Relaxed structures from a DFT study of an ordered monolayer of the thiol C4H10S (R-SH → RS* + ½ H2, R = butyl) on bare Cu(100)

They can include metastable forms, forms that only their symmetry keeps from distorting, and reference structures, such as a clean host or a free molecule. Many lattices were held, and may come from another functional. Learned potentials proposed many of the starting structures, and made any amorphous part.

A slab (8 C, 24 Cu, 18 H and 2 S atoms), relaxed in rev-vdW-DF2 with the first 12 atoms held:
52
Lattice="2.5175 7.5525 0 -5.035 0 0 0 0 30" pbc="T T F"
Cu -3.776 1.259 1
Cu -1.259 1.259 1
Cu -1.259 3.776 1
Cu 1.259 3.776 1
Cu -1.259 6.294 1
Cu 1.259 6.294 1
Cu -2.518 0 2.78
Cu 0 0 2.78
Cu -2.518 2.518 2.78
Cu 0 2.518 2.78
Cu -2.517 5.035 2.78
Cu 0 5.035 2.78
Cu -1.267 1.23 4.633
Cu -3.775 1.253 4.628
Cu -1.256 3.787 4.62
Cu -1.274 6.3 4.601
Cu 1.269 6.306 4.649
Cu -3.763 3.775 4.663
Cu 0.044 2.539 6.41
Cu -0.025 7.547 6.436
Cu -2.543 2.555 6.486
Cu -2.549 5.013 6.47
Cu 0.049 4.994 6.455
Cu -0.032 0.04 6.584
S -1.217 6.222 7.942
S -1.195 1.669 8.096
H -0.267 3.613 9.221
C -0.629 2.636 9.585
H -3.103 0.093 9.747
C -1.048 6.644 9.744
H 0.229 2.081 9.999
H 1.941 7.275 9.952
H -2.549 3.414 10.172
H -0.324 5.928 10.168
H -2.802 5.611 10.477
C -2.374 6.631 10.489
C -1.751 2.779 10.601
H -2.212 1.789 10.776
H -0.822 4.344 11.776
H -4.279 0.576 11.924
C -1.274 3.349 11.94
C -2.213 7.118 11.935
H -1.737 0.277 12.219
H -0.466 2.709 12.339
H -1.491 6.471 12.466
H -3.236 4.057 12.573
C 1.505 7.16 12.707
H 1.043 6.161 12.764
C -2.404 3.45 12.964
H -2.808 2.453 13.205
H 1.652 7.518 13.738
H -2.063 3.909 13.905

A slab (8 C, 24 Cu, 18 H and 2 S atoms), relaxed in rev-vdW-DF2 with the first 12 atoms held:
52
Lattice="5.035 0 0 0 7.5525 0 0 0 30" pbc="T T F"
Cu 1.259 1.259 1
Cu 3.776 1.259 1
Cu 1.259 3.776 1
Cu 3.776 3.776 1
Cu 1.259 6.294 1
Cu 3.776 6.294 1
Cu 0 0 2.78
Cu 2.518 0 2.78
Cu 0 2.518 2.78
Cu 2.518 2.518 2.78
Cu 0 5.035 2.78
Cu 2.518 5.035 2.78
Cu 1.252 1.237 4.649
Cu 3.775 1.271 4.632
Cu 1.267 3.781 4.565
Cu 3.76 3.787 4.64
Cu 1.263 6.304 4.633
Cu 3.782 6.275 4.621
Cu 2.503 0.009 6.446
Cu 2.528 2.497 6.435
Cu 4.996 2.488 6.427
Cu 0.011 5.047 6.4
Cu 0.015 0.02 6.512
Cu 2.551 5.09 6.517
S 1.177 3.746 7.905
S 3.734 6.898 8.265
H 3.382 1.642 8.994
C 3.197 0.661 9.465
H 2.104 0.541 9.578
H 4.577 3.919 9.64
C 0.634 3.759 9.678
H 0.836 2.746 10.066
H 1.115 5.821 10.063
H 2.418 4.69 10.469
C 1.321 4.83 10.508
H 4.99 0.667 10.671
C 3.899 0.54 10.81
H 3.756 7.073 11.212
H 3.539 2.588 11.416
C 3.381 1.57 11.82
H 2.285 1.451 11.924
C 0.836 4.79 11.962
H 4.776 4.945 11.98
H 1.008 3.779 12.377
H 1.362 6.848 12.456
C 1.519 5.83 12.849
H 2.606 5.653 12.898
H 0.1 1.57 13.119
C 4.041 1.448 13.193
H 3.848 0.459 13.639
H 3.667 2.213 13.892
H 1.128 5.803 13.879

A slab (8 C, 24 Cu, 18 H and 2 S atoms), relaxed in rev-vdW-DF2 with the first 12 atoms held:
52
Lattice="2.5175 7.5525 0 -5.035 0 0 0 0 30" pbc="T T F"
Cu -3.776 1.259 1
Cu -1.259 1.259 1
Cu -1.259 3.776 1
Cu 1.259 3.776 1
Cu -1.259 6.294 1
Cu 1.259 6.294 1
Cu -2.518 0 2.78
Cu 0 0 2.78
Cu -2.518 2.518 2.78
Cu 0 2.518 2.78
Cu -2.517 5.035 2.78
Cu 0 5.035 2.78
Cu -3.769 3.781 4.627
Cu -1.254 3.774 4.572
Cu -1.261 6.294 4.617
Cu -1.263 1.238 4.659
Cu -3.774 1.268 4.652
Cu 1.252 6.302 4.672
Cu -2.525 2.5 6.442
Cu 0.034 2.493 6.43
Cu -2.545 5.059 6.448
Cu 0.039 5.068 6.442
Cu -2.515 0.021 6.532
Cu 2.475 7.55 6.506
S -1.238 3.817 7.884
S -1.304 7.206 8.367
H -3.368 1.931 9.063
H -0.053 1.504 9.224
C -4.063 1.152 9.419
C -1.278 4.093 9.717
H -1.985 4.923 9.867
H 0.459 5.353 9.856
H 0.81 3.628 10.014
H -1.699 3.174 10.154
C 0.089 4.411 10.3
C -3.869 0.86 10.904
H -1.777 1.4 10.918
H 0.456 7.22 10.873
H -4.502 0 11.194
C -2.424 0.604 11.331
H -4.259 1.727 11.475
C 0.019 4.519 11.828
H -0.658 5.347 12.105
H -3.153 5.626 12.077
H -0.444 3.601 12.238
H -2.984 3.869 12.274
C 1.387 4.725 12.475
C -2.266 0.565 12.85
H -1.226 0.366 13.151
H -2.567 1.526 13.3
H -0.381 7.333 13.299
H 1.306 4.84 13.567

A slab (8 C, 28 Cu, 18 H and 2 S atoms), relaxed in rev-vdW-DF2 with the first 14 atoms held:
56
Lattice="-7.5525 2.5175 0 -2.5175 -5.035 0 0 0 30" pbc="T T F"
Cu -3.776 -3.776 1
Cu -8.811 -1.259 1
Cu -6.294 -1.259 1
Cu -3.776 -1.259 1
Cu -1.259 -1.259 1
Cu -6.294 1.259 1
Cu -3.776 1.259 1
Cu -7.553 -2.517 2.78
Cu -5.035 -2.518 2.78
Cu -2.518 -2.518 2.78
Cu -7.553 0 2.78
Cu -5.035 0 2.78
Cu -2.518 0 2.78
Cu 0 0 2.78
Cu -6.298 -3.767 4.599
Cu -3.783 -3.776 4.629
Cu -8.795 -1.276 4.605
Cu -1.249 -1.245 4.644
Cu -3.789 -1.265 4.652
Cu -6.301 -1.248 4.675
Cu -6.294 1.255 4.67
Cu -2.566 -2.476 6.425
Cu -7.541 -2.518 6.527
Cu -5.016 -2.495 6.476
Cu -7.549 0.038 6.498
Cu -5.061 -0.03 6.495
Cu -2.473 -0.049 6.454
Cu -0.018 -0.017 6.473
S -8.969 -1.152 7.964
S -3.732 1.207 7.959
H -1.929 -1.194 9.563
C -1.879 -3.344 9.731
H -6.461 -1.462 9.735
C -6.625 -3.61 9.767
H -2.973 -3.471 9.777
H -5.208 1.394 9.844
H -7.913 0.675 10.054
H -4.963 -2.288 10.173
C -1.451 -1.962 10.202
C -6.06 -2.309 10.323
H -8.964 -1.621 10.336
H -3.699 0.541 10.284
H -1.725 0.446 11.608
C -1.811 -1.735 11.675
C -6.388 -2.126 11.811
H -2.908 -1.816 11.795
H -6.355 0.055 11.814
H -7.481 -2.214 11.958
C -1.328 -0.388 12.209
H -0.227 -0.321 12.174
H -1.381 -2.55 12.288
H -4.81 -0.688 12.276
H -5.94 -2.954 12.391
C -5.904 -0.786 12.366
H -1.641 -0.231 13.253
H -6.165 -0.671 13.429

A slab (8 C, 28 Cu, 18 H and 2 S atoms), relaxed in rev-vdW-DF2 with the first 14 atoms held:
56
Lattice="-7.5525 2.5175 0 -2.5175 -5.035 0 0 0 30" pbc="T T F"
Cu -3.776 -3.776 1
Cu -8.811 -1.259 1
Cu -6.294 -1.259 1
Cu -3.776 -1.259 1
Cu -1.259 -1.259 1
Cu -6.294 1.259 1
Cu -3.776 1.259 1
Cu -7.553 -2.517 2.78
Cu -5.035 -2.518 2.78
Cu -2.518 -2.518 2.78
Cu -7.553 0 2.78
Cu -5.035 0 2.78
Cu -2.518 0 2.78
Cu 0 0 2.78
Cu -3.771 -3.761 4.627
Cu -8.808 -1.253 4.641
Cu -3.777 -1.286 4.635
Cu -6.298 -1.25 4.593
Cu -3.796 1.258 4.638
Cu -1.242 -1.278 4.659
Cu -6.294 1.276 4.661
Cu -2.513 -0.015 6.365
Cu -5.043 -2.581 6.456
Cu -7.585 -2.549 6.483
Cu -2.551 -2.461 6.546
Cu -4.961 0.011 6.478
Cu -0.025 0.002 6.493
Cu -7.568 0.061 6.476
S -6.279 -1.232 7.904
S -2.271 -3.801 8.375
H -4.638 -4.303 8.699
C -3.765 -4.212 9.375
H -0.763 -1.273 9.423
C -6.222 -1.273 9.76
H -6.493 -3.416 9.897
H -5.152 -1.236 10.021
H -3.95 -3.368 10.063
H -7.979 -2.472 10.065
C -1.017 -0.473 10.143
H -6.696 -0.337 10.096
C -6.911 -2.497 10.346
H -3.074 -1.078 10.267
H -7.696 2.169 10.811
C -2.234 -0.898 10.964
H -1.664 -2.991 11.153
H -2.544 -0.067 11.625
C -1.972 -2.151 11.799
C -6.761 -2.544 11.872
H -5.691 -2.655 12.131
H -4.775 0.382 12.088
H -7.079 -1.576 12.302
H -6.132 1.502 12.33
H -2.868 -2.464 12.361
H -1.166 -1.975 12.531
C -5.054 1.361 12.509
H -4.897 1.318 13.598

A slab (8 C, 28 Cu, 18 H and 2 S atoms), relaxed in rev-vdW-DF2 with the first 14 atoms held:
56
Lattice="-7.5525 2.5175 0 -2.5175 -5.035 0 0 0 30" pbc="T T F"
Cu -3.776 -3.776 1
Cu -8.811 -1.259 1
Cu -6.294 -1.259 1
Cu -3.776 -1.259 1
Cu -1.259 -1.259 1
Cu -6.294 1.259 1
Cu -3.776 1.259 1
Cu -7.553 -2.517 2.78
Cu -5.035 -2.518 2.78
Cu -2.518 -2.518 2.78
Cu -7.553 0 2.78
Cu -5.035 0 2.78
Cu -2.518 0 2.78
Cu 0 0 2.78
Cu -8.828 -1.252 4.622
Cu -6.296 -1.276 4.635
Cu -3.775 -1.258 4.588
Cu -1.255 -1.242 4.649
Cu -6.275 1.262 4.634
Cu -6.293 -3.767 4.682
Cu -3.781 -3.793 4.658
Cu -7.553 0.003 6.366
Cu -5.055 -2.55 6.467
Cu -7.528 -2.512 6.532
Cu -2.487 -2.546 6.462
Cu -5.083 0.026 6.462
Cu -2.485 0.015 6.497
Cu -0.01 -0.017 6.509
S -3.795 -1.297 7.92
S -8.816 -2.055 8.354
H -6.807 0.643 8.821
C -6.493 1.497 9.448
H -5.243 -3.272 9.65
C -3.77 -1.7 9.731
H -2.911 -2.38 9.867
H -5.924 -1.664 9.943
H -5.496 1.267 9.861
H -0.915 -0.456 10.099
C -5.076 -2.326 10.201
H -3.56 -0.749 10.25
C -7.504 1.762 10.556
H -8.105 -0.293 10.834
H -9.685 -2.414 11.169
C -7.714 0.537 11.453
C -5.056 -2.585 11.713
H -6.735 0.199 11.842
H -4.029 0.855 11.754
H -4.204 -3.244 11.961
H -7.218 -2.553 12.014
C -6.355 -3.204 12.23
H -4.87 -1.63 12.241
H -2.096 -1.368 12.263
C -1.107 -1.7 12.621
H -8.814 -0.077 13.245
H -6.316 -3.368 13.319
H -0.707 -0.904 13.271

A slab (4 C, 16 Cu, 9 H and 1 S atoms), relaxed in rev-vdW-DF2 with the first 8 atoms held:
30
Lattice="5.035 0 0 0 5.035 0 0 0 30" pbc="T T F"
Cu 1.259 1.259 1
Cu 3.776 1.259 1
Cu 1.259 3.776 1
Cu 3.776 3.776 1
Cu 0 0 2.78
Cu 2.518 0 2.78
Cu 0 2.518 2.78
Cu 2.518 2.518 2.78
Cu 3.777 1.266 4.625
Cu 1.266 3.777 4.625
Cu 3.773 3.772 4.59
Cu 1.26 1.26 4.673
Cu 0.027 0.028 6.433
Cu 2.496 0.029 6.469
Cu 0.03 2.499 6.47
Cu 2.491 2.49 6.464
S 3.818 3.823 7.922
H 4.924 1.162 9.256
H 1.131 4.954 9.27
C 4.189 4.226 9.711
C 0.228 0.264 9.81
H 4.493 3.28 10.185
H 3.235 4.542 10.16
H 2.598 1.391 10.778
H 1.351 2.641 10.754
C 0.597 0.649 11.247
C 1.68 1.731 11.281
H 4.732 1.004 11.783
H 0.945 4.79 11.797
H 1.943 2.012 12.313

A slab (4 C, 16 Cu, 9 H and 1 S atoms), relaxed in rev-vdW-DF2 with the first 8 atoms held:
30
Lattice="2.5175 5.035 0 -5.035 0 0 0 0 30" pbc="T T F"
Cu -3.776 1.259 1
Cu -1.259 1.259 1
Cu -1.259 3.776 1
Cu 1.259 3.776 1
Cu -2.518 0 2.78
Cu 0 0 2.78
Cu -2.518 2.518 2.78
Cu 0 2.518 2.78
Cu -1.272 1.277 4.646
Cu 1.256 3.772 4.583
Cu -3.769 1.241 4.665
Cu -1.246 3.777 4.652
Cu -5.008 0.025 6.434
Cu -0.033 2.486 6.446
Cu -2.514 0.023 6.502
Cu -2.515 2.497 6.49
S 1.378 3.837 8.003
H -0.409 1.38 9.31
H -1.749 4.194 9.431
C -2.833 4.283 9.617
C -0.699 0.644 10.084
H -1.801 0.712 10.177
H -3.132 3.512 10.345
H -0.221 3.167 11.169
H -3.977 0.961 11.308
C -0.042 1.006 11.421
C -0.458 2.391 11.916
H -1.545 2.434 12.097
H -0.302 0.245 12.18
H 0.049 2.657 12.857

A slab (4 C, 16 Cu, 9 H and 1 S atoms), relaxed in rev-vdW-DF2 with the first 8 atoms held:
30
Lattice="5.035 0 0 0 5.035 0 0 0 30" pbc="T T F"
Cu 1.259 1.259 1
Cu 3.776 1.259 1
Cu 1.259 3.776 1
Cu 3.776 3.776 1
Cu 0 0 2.78
Cu 2.518 0 2.78
Cu 0 2.518 2.78
Cu 2.518 2.518 2.78
Cu 3.775 1.257 4.621
Cu 1.246 3.777 4.63
Cu 3.786 3.778 4.592
Cu 1.259 1.259 4.672
Cu 2.495 2.492 6.434
Cu 0.02 0.03 6.464
Cu 2.496 0.019 6.452
Cu 0.017 2.498 6.472
S 3.656 3.758 7.966
H 1.539 0.346 9.153
H 1.95 2.893 9.427
C 2.733 3.649 9.593
C 2.135 4.983 9.999
H 2.944 0.677 10.186
H 3.446 3.268 10.342
H 0.073 1.606 10.814
H 0.433 4.131 11.01
C 1.237 4.853 11.234
C 0.626 1.152 11.655
H 1.404 1.868 11.964
H 1.814 4.424 12.075
H 4.959 1.031 12.496
